Relaxed structures from a DFT study of these cases, among others:
- the reaction ZrH* + F* + H2(g) → ZrH2* + HF(g) at a top Zr atom (originally bonded to 6 F) on β-ZrF4(100)
- the reaction ZrH2* + 2 F* → Zr vacancy + ZrH2F2(g) at a top Zr atom (originally bonded to 6 F) on β-ZrF4(100)
- the reaction Zr* + 4 F* → Zr vacancy + ZrF4(g) at a top Zr atom (originally bonded to 6 F) on β-ZrF4(100)
- the reaction Zr* + 4 F* + 2 H2(g) → Zr vacancy + ZrH2F2(g) + 2 HF(g) at a top Zr atom (originally bonded to 6 F) on β-ZrF4(100)
- the etch reaction ZrF4(s) + 2 H2(g) → ZrH2F2(g) + 2 HF(g) of bulk ZrF4 (C2/c)
- the reaction ZrH* + F* + SiH4(g) → ZrH2* + SiH3F(g) at a top Zr atom (originally bonded to 6 F) on β-ZrF4(100)
- the reaction Zr* + 4 F* + 2 SiH4(g) → Zr vacancy + ZrH2F2(g) + 2 SiH3F(g) at a top Zr atom (originally bonded to 6 F) on β-ZrF4(100)
- a top Zr atom (originally bonded to 6 F) carrying 1 H (the surface has 1 F fewer) on β-ZrF4(100)

They can include metastable forms and reference structures, such as a clean host or a free molecule. Learned potentials proposed many of the starting structures, and made any amorphous part.

A slab (126 F, 2 H and 32 Zr atoms), relaxed in r2SCAN+rVV10 with the first 54 atoms held:
160
Lattice="12.5928 0 0 3.1541 12.1914 0 0 0 32.5" pbc="T T F"
F 8.293 0.229 6.013
F 3.203 1.425 6
F 3.574 6.325 6.014
F 11.076 7.521 6
F 10.513 4.226 6.604
F 6.764 6.041 6.618
F 5.794 10.322 6.604
F 14.638 12.137 6.618
F 1.495 4.386 6.896
F 9.369 10.482 6.896
F 5.878 0.895 7.079
F 13.751 6.991 7.079
F 4.005 3.724 7.285
F 11.879 9.819 7.285
Zr 4.113 1.719 7.613
Zr 2.83 5.574 7.57
Zr 11.987 7.815 7.613
Zr 10.704 11.67 7.57
F 10.845 2.102 8.087
F 6.126 8.197 8.088
F 8.74 5.354 8.188
F 4.021 11.45 8.188
F 11.486 5.972 8.32
F 6.767 12.068 8.32
F 4.787 5.819 8.4
F 12.66 11.915 8.4
Zr 11.532 0.152 8.48
Zr 10.416 4.125 8.471
Zr 6.812 6.248 8.48
Zr 5.697 10.221 8.471
F 7.436 0.999 9.049
F 2.662 2.151 9
F 2.717 7.094 9.049
F 10.536 8.247 9.001
F 0.376 1.393 9.327
F 5.309 2.244 9.284
F 8.855 3.015 9.265
F 12.305 3.808 9.312
F 6.688 4.335 9.289
F 8.249 7.488 9.327
F 13.182 8.34 9.285
F 4.135 9.111 9.265
F 7.586 9.904 9.312
F 14.561 10.431 9.289
F 2.225 4.56 9.396
F 10.1 10.656 9.396
F 10.72 0.757 10.428
Zr 7.088 2.545 10.386
Zr 1.327 2.974 10.4
F 10.132 5.055 10.414
F 6.001 6.853 10.428
Zr 2.369 8.641 10.386
Zr 9.201 9.069 10.4
F 5.413 11.15 10.414
F 6.214 0.955 11.445
F 14.085 7.045 11.433
F 9.704 7.286 11.446
F 1.831 1.196 11.466
F 8.644 1.645 11.492
F 3.093 3.341 11.492
F 8.031 4.053 11.46
F 13.388 4.644 11.53
F 3.92 7.741 11.489
F 10.956 9.436 11.503
F 3.312 10.154 11.454
F 8.663 10.744 11.535
F 12.284 2.46 11.576
F 5.626 3.475 11.557
F 7.564 8.555 11.564
F 13.495 9.575 11.553
Zr 9.38 5.388 12.343
Zr 4.662 11.486 12.346
F 12.212 0.097 12.362
Zr 10.608 1.463 12.371
F 10.293 3.484 12.398
F 7.493 6.191 12.362
Zr 5.888 7.56 12.362
F 5.576 9.584 12.382
F 5.09 5.683 12.743
F 11.382 5.683 12.77
F 6.66 11.786 12.792
F 12.963 11.782 12.753
F 2.685 5.175 13.129
Zr 13.396 5.988 13.145
F 12.47 7.882 13.129
F 10.56 11.265 13.131
F 4.616 1.789 13.161
Zr 4.302 3.817 13.174
Zr 12.172 9.913 13.179
Zr 8.682 12.081 13.157
F 1.474 0.626 14.016
F 6.92 1.247 13.978
F 9.303 1.784 13.986
F 2.663 2.835 14.037
F 13.065 4.066 14.027
F 8.613 4.335 14.023
F 9.382 6.759 13.959
F 2.182 7.358 13.954
F 4.579 7.877 13.971
F 8.367 10.127 14.021
F 3.89 10.411 13.994
F 11.806 1.82 14.116
F 6.226 3.646 14.074
F 7.079 7.952 14.075
F 10.559 8.939 14.086
F 14.076 9.734 14.062
F 4.883 0.177 15.094
Zr 0.978 2.325 15.144
Zr 7.821 2.717 15.128
F 4.168 4.615 15.102
F 12.743 6.321 15.086
Zr 8.839 8.4 15.134
Zr 3.098 8.811 15.106
F 12.041 10.741 15.121
F 9.591 3.19 16.106
F 4.839 9.27 16.115
F 8.258 0.945 16.247
F 2.626 1.476 16.213
F 6.063 2.199 16.204
F 8.077 6.757 16.21
F 3.507 7.032 16.186
F 10.455 7.571 16.248
F 13.965 8.329 16.241
F 1.884 3.907 16.253
F 9.719 10.006 16.257
H 0.385 0.854 16.376
F 12.15 3.074 16.434
F 15.224 10.441 16.363
F 7.38 4.219 16.532
F 7.418 9.125 16.457
Zr 4.489 1.125 17.044
Zr 12.367 7.228 17.031
Zr 3.341 5.141 17.05
F 11.444 5.381 17.085
Zr 11.176 11.22 17.063
F 6.757 11.451 17.118
F 5.394 5.711 17.193
F 4.113 3.215 17.339
F 11.96 9.287 17.312
F 14.078 6.066 17.416
F 13.234 11.69 17.37
F 9.355 12.175 17.438
Zr 15.199 11.926 17.766
Zr 10.688 3.589 17.929
Zr 7.301 5.744 17.91
Zr 5.982 9.628 17.938
F 4.489 11.205 18.066
F 9.242 5.245 18.222
F 11.497 1.602 18.285
F 6.941 7.656 18.441
F 9.148 2.706 18.645
F 4.496 8.632 18.615
F 4.258 1.128 18.904
F 3.456 5.225 18.917
F 12.167 7.213 18.895
F 11.209 11.195 18.938
F 11.685 4.054 19.457
F 6.8 4.911 19.512
F 6.862 10.167 19.509
H 15.115 11.521 19.548

A slab (126 F, 2 H and 32 Zr atoms), relaxed in r2SCAN+rVV10 with the first 54 atoms held:
160
Lattice="12.5928 0 0 3.1541 12.1914 0 0 0 32.5" pbc="T T F"
F 8.293 0.229 6.013
F 3.203 1.425 6
F 3.574 6.325 6.014
F 11.076 7.521 6
F 10.513 4.226 6.604
F 6.764 6.041 6.618
F 5.794 10.322 6.604
F 14.638 12.137 6.618
F 1.495 4.386 6.896
F 9.369 10.482 6.896
F 5.878 0.895 7.079
F 13.751 6.991 7.079
F 4.005 3.724 7.285
F 11.879 9.819 7.285
Zr 4.113 1.719 7.613
Zr 2.83 5.574 7.57
Zr 11.987 7.815 7.613
Zr 10.704 11.67 7.57
F 10.845 2.102 8.087
F 6.126 8.197 8.088
F 8.74 5.354 8.188
F 4.021 11.45 8.188
F 11.486 5.972 8.32
F 6.767 12.068 8.32
F 4.787 5.819 8.4
F 12.66 11.915 8.4
Zr 11.532 0.152 8.48
Zr 10.416 4.125 8.471
Zr 6.812 6.248 8.48
Zr 5.697 10.221 8.471
F 7.436 0.999 9.049
F 2.662 2.151 9
F 2.717 7.094 9.049
F 10.536 8.247 9.001
F 0.376 1.393 9.327
F 5.309 2.244 9.284
F 8.855 3.015 9.265
F 12.305 3.808 9.312
F 6.688 4.335 9.289
F 8.249 7.488 9.327
F 13.182 8.34 9.285
F 4.135 9.111 9.265
F 7.586 9.904 9.312
F 14.561 10.431 9.289
F 2.225 4.56 9.396
F 10.1 10.656 9.396
F 10.72 0.757 10.428
Zr 7.088 2.545 10.386
Zr 1.327 2.974 10.4
F 10.132 5.055 10.414
F 6.001 6.853 10.428
Zr 2.369 8.641 10.386
Zr 9.201 9.069 10.4
F 5.413 11.15 10.414
F 6.218 0.953 11.442
F 14.082 7.051 11.441
F 9.705 7.284 11.448
F 1.832 1.198 11.466
F 8.645 1.645 11.49
F 3.091 3.345 11.494
F 5.624 3.481 11.549
F 8.032 4.051 11.464
F 13.392 4.651 11.527
F 3.92 7.74 11.488
F 10.96 9.433 11.498
F 3.311 10.152 11.453
F 8.661 10.741 11.537
F 12.283 2.462 11.573
F 7.567 8.551 11.567
F 13.492 9.571 11.555
Zr 9.381 5.388 12.346
Zr 4.661 11.485 12.343
F 12.214 0.097 12.355
Zr 10.608 1.462 12.369
F 10.293 3.484 12.397
F 7.491 6.189 12.366
Zr 5.888 7.56 12.366
F 5.578 9.584 12.375
F 5.09 5.686 12.746
F 11.385 5.682 12.777
F 6.659 11.786 12.785
F 12.965 11.781 12.753
F 4.62 1.788 13.139
F 2.688 5.175 13.138
F 10.56 11.268 13.121
Zr 4.306 3.817 13.171
Zr 13.401 5.989 13.152
F 12.467 7.881 13.153
Zr 12.169 9.913 13.177
Zr 8.678 12.08 13.156
F 1.477 0.628 14.014
F 6.911 1.239 13.981
F 9.297 1.782 13.981
F 2.683 2.824 14.045
F 13.082 4.047 14
F 8.621 4.33 14.031
F 9.379 6.754 13.963
F 2.182 7.364 13.961
F 4.579 7.889 13.972
F 8.36 10.139 14.038
F 3.895 10.415 13.989
F 11.804 1.82 14.106
F 6.232 3.64 14.062
F 7.084 7.95 14.082
F 10.536 8.944 14.063
F 14.076 9.742 14.061
F 4.853 0.195 15.086
Zr 0.981 2.327 15.132
Zr 7.816 2.71 15.124
F 4.184 4.616 15.098
F 12.76 6.29 15.104
Zr 8.843 8.399 15.139
Zr 3.094 8.827 15.113
F 12.027 10.726 15.118
F 9.582 3.157 16.12
F 4.836 9.28 16.123
F 8.244 0.938 16.239
F 2.592 1.474 16.241
F 6.055 2.2 16.2
F 1.897 3.921 16.229
F 8.118 6.756 16.24
F 3.509 7.04 16.185
F 10.491 7.566 16.221
F 13.967 8.339 16.25
F 9.722 9.988 16.269
F 15.231 10.478 16.347
H 0.314 0.858 16.36
F 12.162 3.131 16.375
F 7.381 4.215 16.527
F 7.413 9.119 16.461
Zr 4.48 1.126 17.041
Zr 3.351 5.146 17.042
Zr 12.379 7.225 17.047
Zr 11.179 11.218 17.067
F 6.746 11.451 17.116
F 11.442 5.392 17.171
F 5.407 5.713 17.17
F 4.108 3.212 17.334
F 11.963 9.289 17.328
F 13.234 11.701 17.34
F 14.092 6.067 17.425
F 9.346 12.165 17.421
Zr 15.19 11.962 17.791
H 11.456 1.598 17.949
Zr 10.721 3.52 17.905
Zr 7.304 5.733 17.916
Zr 5.977 9.633 17.941
F 4.482 11.222 18.093
F 9.216 5.146 18.262
F 6.931 7.646 18.443
F 4.488 8.649 18.628
F 9.27 2.572 18.71
F 4.269 1.124 18.903
F 3.485 5.235 18.908
F 12.202 7.238 18.915
F 11.218 11.217 18.94
F 11.905 3.75 19.355
F 6.754 4.902 19.503
F 6.875 10.165 19.506
F 14.979 11.861 19.651

A slab (126 F, 2 H and 32 Zr atoms), relaxed in r2SCAN+rVV10 with the first 54 atoms held:
160
Lattice="12.5928 0 0 3.1541 12.1914 0 0 0 32.5" pbc="T T F"
F 8.293 0.229 6.013
F 3.203 1.425 6
F 3.574 6.325 6.014
F 11.076 7.521 6
F 10.513 4.226 6.604
F 6.764 6.041 6.618
F 5.794 10.322 6.604
F 14.638 12.137 6.618
F 1.495 4.386 6.896
F 9.369 10.482 6.896
F 5.878 0.895 7.079
F 13.751 6.991 7.079
F 4.005 3.724 7.285
F 11.879 9.819 7.285
Zr 4.113 1.719 7.613
Zr 2.83 5.574 7.57
Zr 11.987 7.815 7.613
Zr 10.704 11.67 7.57
F 10.845 2.102 8.087
F 6.126 8.197 8.088
F 8.74 5.354 8.188
F 4.021 11.45 8.188
F 11.486 5.972 8.32
F 6.767 12.068 8.32
F 4.787 5.819 8.4
F 12.66 11.915 8.4
Zr 11.532 0.152 8.48
Zr 10.416 4.125 8.471
Zr 6.812 6.248 8.48
Zr 5.697 10.221 8.471
F 7.436 0.999 9.049
F 2.662 2.151 9
F 2.717 7.094 9.049
F 10.536 8.247 9.001
F 0.376 1.393 9.327
F 5.309 2.244 9.284
F 8.855 3.015 9.265
F 12.305 3.808 9.312
F 6.688 4.335 9.289
F 8.249 7.488 9.327
F 13.182 8.34 9.285
F 4.135 9.111 9.265
F 7.586 9.904 9.312
F 14.561 10.431 9.289
F 2.225 4.56 9.396
F 10.1 10.656 9.396
F 10.72 0.757 10.428
Zr 7.088 2.545 10.386
Zr 1.327 2.974 10.4
F 10.132 5.055 10.414
F 6.001 6.853 10.428
Zr 2.369 8.641 10.386
Zr 9.201 9.069 10.4
F 5.413 11.15 10.414
F 14.077 7.048 11.426
F 9.699 7.286 11.447
F 6.209 0.963 11.456
F 1.833 1.195 11.452
F 8.641 1.642 11.49
F 3.104 3.347 11.48
F 8.03 4.05 11.465
F 13.396 4.647 11.528
F 3.92 7.738 11.489
F 10.957 9.433 11.509
F 3.312 10.149 11.458
F 8.668 10.746 11.535
F 12.283 2.461 11.572
F 5.626 3.479 11.553
F 7.559 8.559 11.564
F 13.496 9.569 11.563
Zr 9.38 5.386 12.347
Zr 4.659 11.486 12.344
F 12.209 0.095 12.354
Zr 10.605 1.461 12.366
F 10.291 3.482 12.395
F 7.494 6.192 12.362
Zr 5.886 7.564 12.366
F 5.573 9.589 12.393
F 12.958 11.78 12.749
F 5.098 5.689 12.754
F 11.386 5.687 12.757
F 6.665 11.788 12.778
F 2.694 5.188 13.127
Zr 13.402 5.997 13.14
F 12.47 7.883 13.147
F 10.557 11.26 13.137
F 4.618 1.791 13.188
Zr 4.312 3.822 13.166
Zr 12.17 9.913 13.19
Zr 8.678 12.075 13.164
F 2.183 7.372 13.939
F 1.491 0.653 13.97
F 6.915 1.231 13.991
F 9.298 1.774 13.986
F 2.642 2.856 13.973
F 13.063 4.048 13.99
F 8.627 4.325 14.037
F 9.381 6.754 13.96
F 4.578 7.894 13.976
F 8.365 10.114 14.018
F 3.88 10.434 14.015
F 11.804 1.834 14.093
F 6.241 3.639 14.066
F 7.077 7.944 14.081
F 10.555 8.935 14.094
F 14.076 9.755 14.077
F 4.872 0.143 15.105
Zr 0.991 2.354 15.091
Zr 7.82 2.701 15.133
F 4.178 4.592 15.1
F 12.736 6.264 15.08
Zr 8.834 8.392 15.14
Zr 3.086 8.82 15.123
F 12.036 10.74 15.134
F 2.667 1.522 16.139
F 9.589 3.143 16.126
F 4.838 9.3 16.121
F 6.05 2.183 16.202
F 1.898 3.925 16.203
F 8.081 6.748 16.221
F 3.502 7.035 16.185
F 10.454 7.545 16.243
F 13.911 8.268 16.183
F 0.35 0.74 16.319
F 8.244 0.921 16.262
F 9.716 9.982 16.264
F 12.176 3.082 16.402
F 7.381 4.195 16.542
F 7.411 9.137 16.462
F 15.178 10.308 16.497
Zr 4.475 1.112 17.044
Zr 12.355 7.189 17.034
Zr 3.354 5.14 17.053
F 11.431 5.351 17.135
Zr 11.165 11.196 17.081
F 6.644 11.472 17.143
F 5.409 5.71 17.176
F 11.957 9.267 17.316
F 4.108 3.211 17.355
F 14.083 6.045 17.421
F 13.219 11.679 17.449
F 9.325 12.141 17.432
Zr 15.178 11.924 17.831
Zr 10.73 3.486 17.924
Zr 7.313 5.724 17.922
Zr 5.969 9.594 17.952
H 11.479 1.58 18.111
F 9.218 5.134 18.266
F 4.4 11.099 18.262
F 6.995 7.645 18.445
F 4.533 8.507 18.595
F 9.249 2.561 18.702
F 4.255 1.122 18.905
F 3.473 5.237 18.918
F 12.185 7.209 18.903
F 11.159 11.153 18.955
F 11.867 3.836 19.385
F 6.733 4.94 19.523
F 6.863 10.135 19.515
H 15.021 12.094 19.645

A slab (126 F, 2 H and 32 Zr atoms), relaxed in r2SCAN+rVV10 with the first 54 atoms held:
160
Lattice="12.5928 0 0 3.1541 12.1914 0 0 0 32.5" pbc="T T F"
F 8.293 0.229 6.013
F 3.203 1.425 6
F 3.574 6.325 6.014
F 11.076 7.521 6
F 10.513 4.226 6.604
F 6.764 6.041 6.618
F 5.794 10.322 6.604
F 14.638 12.137 6.618
F 1.495 4.386 6.896
F 9.369 10.482 6.896
F 5.878 0.895 7.079
F 13.751 6.991 7.079
F 4.005 3.724 7.285
F 11.879 9.819 7.285
Zr 4.113 1.719 7.613
Zr 2.83 5.574 7.57
Zr 11.987 7.815 7.613
Zr 10.704 11.67 7.57
F 10.845 2.102 8.087
F 6.126 8.197 8.088
F 8.74 5.354 8.188
F 4.021 11.45 8.188
F 11.486 5.972 8.32
F 6.767 12.068 8.32
F 4.787 5.819 8.4
F 12.66 11.915 8.4
Zr 11.532 0.152 8.48
Zr 10.416 4.125 8.471
Zr 6.812 6.248 8.48
Zr 5.697 10.221 8.471
F 7.436 0.999 9.049
F 2.662 2.151 9
F 2.717 7.094 9.049
F 10.536 8.247 9.001
F 0.376 1.393 9.327
F 5.309 2.244 9.284
F 8.855 3.015 9.265
F 12.305 3.808 9.312
F 6.688 4.335 9.289
F 8.249 7.488 9.327
F 13.182 8.34 9.285
F 4.135 9.111 9.265
F 7.586 9.904 9.312
F 14.561 10.431 9.289
F 2.225 4.56 9.396
F 10.1 10.656 9.396
F 10.72 0.757 10.428
Zr 7.088 2.545 10.386
Zr 1.327 2.974 10.4
F 10.132 5.055 10.414
F 6.001 6.853 10.428
Zr 2.369 8.641 10.386
Zr 9.201 9.069 10.4
F 5.413 11.15 10.414
F 9.706 7.288 11.446
F 6.217 0.961 11.464
F 1.831 1.191 11.45
F 8.642 1.647 11.49
F 3.1 3.337 11.475
F 5.619 3.481 11.541
F 8.023 4.059 11.469
F 14.089 7.056 11.461
F 3.922 7.742 11.492
F 10.97 9.437 11.48
F 13.485 9.58 11.53
F 3.303 10.153 11.47
F 12.283 2.455 11.559
F 13.391 4.638 11.552
F 7.563 8.551 11.555
F 8.68 10.736 11.556
Zr 9.382 5.394 12.342
Zr 4.666 11.484 12.343
F 12.215 0.098 12.387
Zr 10.61 1.468 12.369
F 10.292 3.489 12.368
F 7.491 6.195 12.39
Zr 5.889 7.563 12.369
F 5.574 9.583 12.364
F 5.09 5.688 12.753
F 11.387 5.683 12.77
F 6.675 11.783 12.772
F 12.967 11.786 12.752
F 2.69 5.175 13.115
F 10.572 11.279 13.129
F 4.621 1.792 13.171
Zr 4.299 3.815 13.155
Zr 13.393 5.978 13.176
F 12.488 7.883 13.159
Zr 12.176 9.91 13.152
Zr 8.685 12.084 13.179
F 1.514 0.638 13.969
F 6.899 1.234 14.037
F 9.294 1.805 13.979
F 2.637 2.823 13.989
F 6.256 3.648 14.035
F 8.675 4.337 14.044
F 9.385 6.758 13.96
F 2.169 7.314 14.025
F 4.574 7.89 13.985
F 10.525 8.93 14.003
F 14.132 9.727 14.003
F 3.962 10.412 14.043
F 11.813 1.908 14.07
F 13.085 4.069 14.072
F 7.088 8.028 14.058
F 8.367 10.175 14.065
F 4.825 0.207 15.127
Zr 0.997 2.291 15.139
Zr 7.822 2.751 15.126
F 4.166 4.555 15.081
F 12.665 6.295 15.118
Zr 8.865 8.412 15.136
Zr 3.083 8.827 15.113
F 12.078 10.666 15.085
F 7.992 6.816 16.139
F 12.746 0.701 16.176
F 8.26 0.97 16.235
F 2.637 1.461 16.211
F 6.074 2.268 16.243
F 9.603 3.098 16.192
F 1.931 3.876 16.224
F 3.481 7.047 16.227
F 10.484 7.561 16.224
F 13.91 8.341 16.218
F 4.833 9.156 16.237
F 9.811 9.987 16.212
F 15.257 10.389 16.393
F 12.234 3.108 16.527
F 7.46 4.297 16.462
F 7.504 9.227 16.526
Zr 3.372 5.134 17.04
Zr 11.285 11.243 17.033
Zr 4.525 1.164 17.06
F 5.395 5.577 17.101
Zr 12.368 7.249 17.057
H 13.219 11.663 17.056
F 11.32 5.396 17.244
F 6.639 11.505 17.227
F 4.089 3.192 17.414
F 14.043 6.027 17.356
F 11.972 9.299 17.419
F 9.363 12.154 17.377
Zr 10.773 3.542 17.901
Zr 7.339 5.816 17.95
Zr 6.031 9.686 17.894
Zr 15.072 11.862 17.909
F 10.745 1.519 18.151
F 6.155 7.674 18.209
F 4.285 10.613 18.339
F 9.024 4.403 18.425
H 0.487 0.902 18.669
F 8.651 7.006 18.664
F 4.396 1.092 18.928
F 3.44 5.334 18.903
F 12.271 7.189 18.926
F 11.454 11.518 18.88
F 14.396 10.979 19.421
F 11.661 3.747 19.539
F 6.589 5.027 19.485
F 6.803 9.945 19.582

A slab (126 F, 2 H and 32 Zr atoms), relaxed in r2SCAN+rVV10 with the first 54 atoms held:
160
Lattice="12.5928 0 0 3.1541 12.1914 0 0 0 32.5" pbc="T T F"
F 8.293 0.229 6.013
F 3.203 1.425 6
F 3.574 6.325 6.014
F 11.076 7.521 6
F 10.513 4.226 6.604
F 6.764 6.041 6.618
F 5.794 10.322 6.604
F 14.638 12.137 6.618
F 1.495 4.386 6.896
F 9.369 10.482 6.896
F 5.878 0.895 7.079
F 13.751 6.991 7.079
F 4.005 3.724 7.285
F 11.879 9.819 7.285
Zr 4.113 1.719 7.613
Zr 2.83 5.574 7.57
Zr 11.987 7.815 7.613
Zr 10.704 11.67 7.57
F 10.845 2.102 8.087
F 6.126 8.197 8.088
F 8.74 5.354 8.188
F 4.021 11.45 8.188
F 11.486 5.972 8.32
F 6.767 12.068 8.32
F 4.787 5.819 8.4
F 12.66 11.915 8.4
Zr 11.532 0.152 8.48
Zr 10.416 4.125 8.471
Zr 6.812 6.248 8.48
Zr 5.697 10.221 8.471
F 7.436 0.999 9.049
F 2.662 2.151 9
F 2.717 7.094 9.049
F 10.536 8.247 9.001
F 0.376 1.393 9.327
F 5.309 2.244 9.284
F 8.855 3.015 9.265
F 12.305 3.808 9.312
F 6.688 4.335 9.289
F 8.249 7.488 9.327
F 13.182 8.34 9.285
F 4.135 9.111 9.265
F 7.586 9.904 9.312
F 14.561 10.431 9.289
F 2.225 4.56 9.396
F 10.1 10.656 9.396
F 10.72 0.757 10.428
Zr 7.088 2.545 10.386
Zr 1.327 2.974 10.4
F 10.132 5.055 10.414
F 6.001 6.853 10.428
Zr 2.369 8.641 10.386
Zr 9.201 9.069 10.4
F 5.413 11.15 10.414
F 1.836 1.194 11.443
F 14.08 7.048 11.445
F 6.215 0.97 11.471
F 8.641 1.645 11.49
F 3.096 3.355 11.487
F 5.614 3.489 11.533
F 8.022 4.058 11.471
F 9.701 7.287 11.451
F 3.92 7.741 11.493
F 10.985 9.422 11.456
F 3.308 10.152 11.473
F 12.284 2.456 11.555
F 13.404 4.636 11.562
F 7.556 8.551 11.55
F 13.507 9.574 11.555
F 8.671 10.731 11.553
Zr 9.381 5.391 12.345
Zr 4.669 11.486 12.341
F 12.22 0.1 12.386
Zr 10.609 1.467 12.367
F 10.289 3.484 12.363
F 7.488 6.193 12.393
Zr 5.887 7.566 12.372
F 5.575 9.591 12.377
F 12.974 11.784 12.745
F 5.092 5.69 12.768
F 11.388 5.677 12.781
F 6.679 11.789 12.756
F 10.572 11.287 13.048
Zr 12.159 9.915 13.14
F 4.633 1.795 13.178
Zr 4.31 3.815 13.159
F 2.696 5.19 13.175
Zr 13.398 5.99 13.172
F 12.463 7.887 13.151
Zr 8.682 12.082 13.183
F 1.535 0.643 13.951
F 9.288 1.79 13.98
F 2.641 2.821 13.979
F 6.291 3.616 14.009
F 9.381 6.748 13.962
F 2.145 7.39 13.96
F 4.588 7.909 13.987
F 7.102 8.034 14.05
F 10.496 8.939 13.981
F 6.898 1.182 14.094
F 11.814 1.919 14.058
F 13.079 4.074 14.076
F 8.692 4.327 14.051
F 14.079 9.78 14.09
F 8.382 10.196 14.081
F 3.946 10.423 14.065
F 11.966 10.696 15.05
F 4.773 0.214 15.131
Zr 1.006 2.296 15.119
Zr 7.833 2.739 15.137
F 4.219 4.493 15.099
F 12.726 6.319 15.125
Zr 8.865 8.402 15.139
Zr 3.068 8.842 15.123
F 12.745 0.64 16.077
F 3.45 6.976 16.13
F 2.618 1.457 16.233
F 6.063 2.273 16.248
F 9.629 3.089 16.188
F 1.943 3.893 16.197
F 7.996 6.821 16.151
F 10.507 7.533 16.189
F 8.257 0.987 16.284
F 13.961 8.379 16.299
F 4.793 9.064 16.296
F 9.794 9.947 16.262
H 2.791 10.346 16.396
F 7.472 4.29 16.463
F 7.466 9.249 16.471
F 12.282 3.052 16.555
Zr 3.384 5.129 17.04
Zr 11.264 11.227 17.023
F 13.316 11.574 16.989
Zr 4.52 1.171 17.064
F 5.408 5.59 17.113
Zr 12.378 7.236 17.069
F 11.347 5.359 17.209
F 6.653 11.505 17.325
F 9.36 12.124 17.33
F 4.073 3.186 17.436
F 14.05 6.027 17.387
F 11.941 9.27 17.406
Zr 15.243 11.8 17.838
Zr 10.799 3.511 17.909
Zr 6.005 9.669 17.881
Zr 7.367 5.796 17.96
H 4.301 10.586 18.062
F 10.853 1.502 18.179
F 6.237 7.669 18.228
F 9.036 4.353 18.429
F 0.753 0.789 18.673
F 8.716 6.955 18.659
F 4.51 1.115 18.937
F 3.459 5.356 18.9
F 12.215 7.159 18.931
F 11.41 11.473 18.878
F 14.615 10.709 19.246
F 11.684 3.795 19.538
F 6.61 5.017 19.496
F 6.35 9.963 19.698

A molecule (2 F, 2 H and 1 Zr atoms), relaxed in r2SCAN+rVV10:
5
pbc="F F F"
Zr 0.002 0.001 0
H -0.506 -1.641 -0.695
H -1.468 0.953 0.604
F 1.148 -0.307 1.464
F 0.825 0.994 -1.374
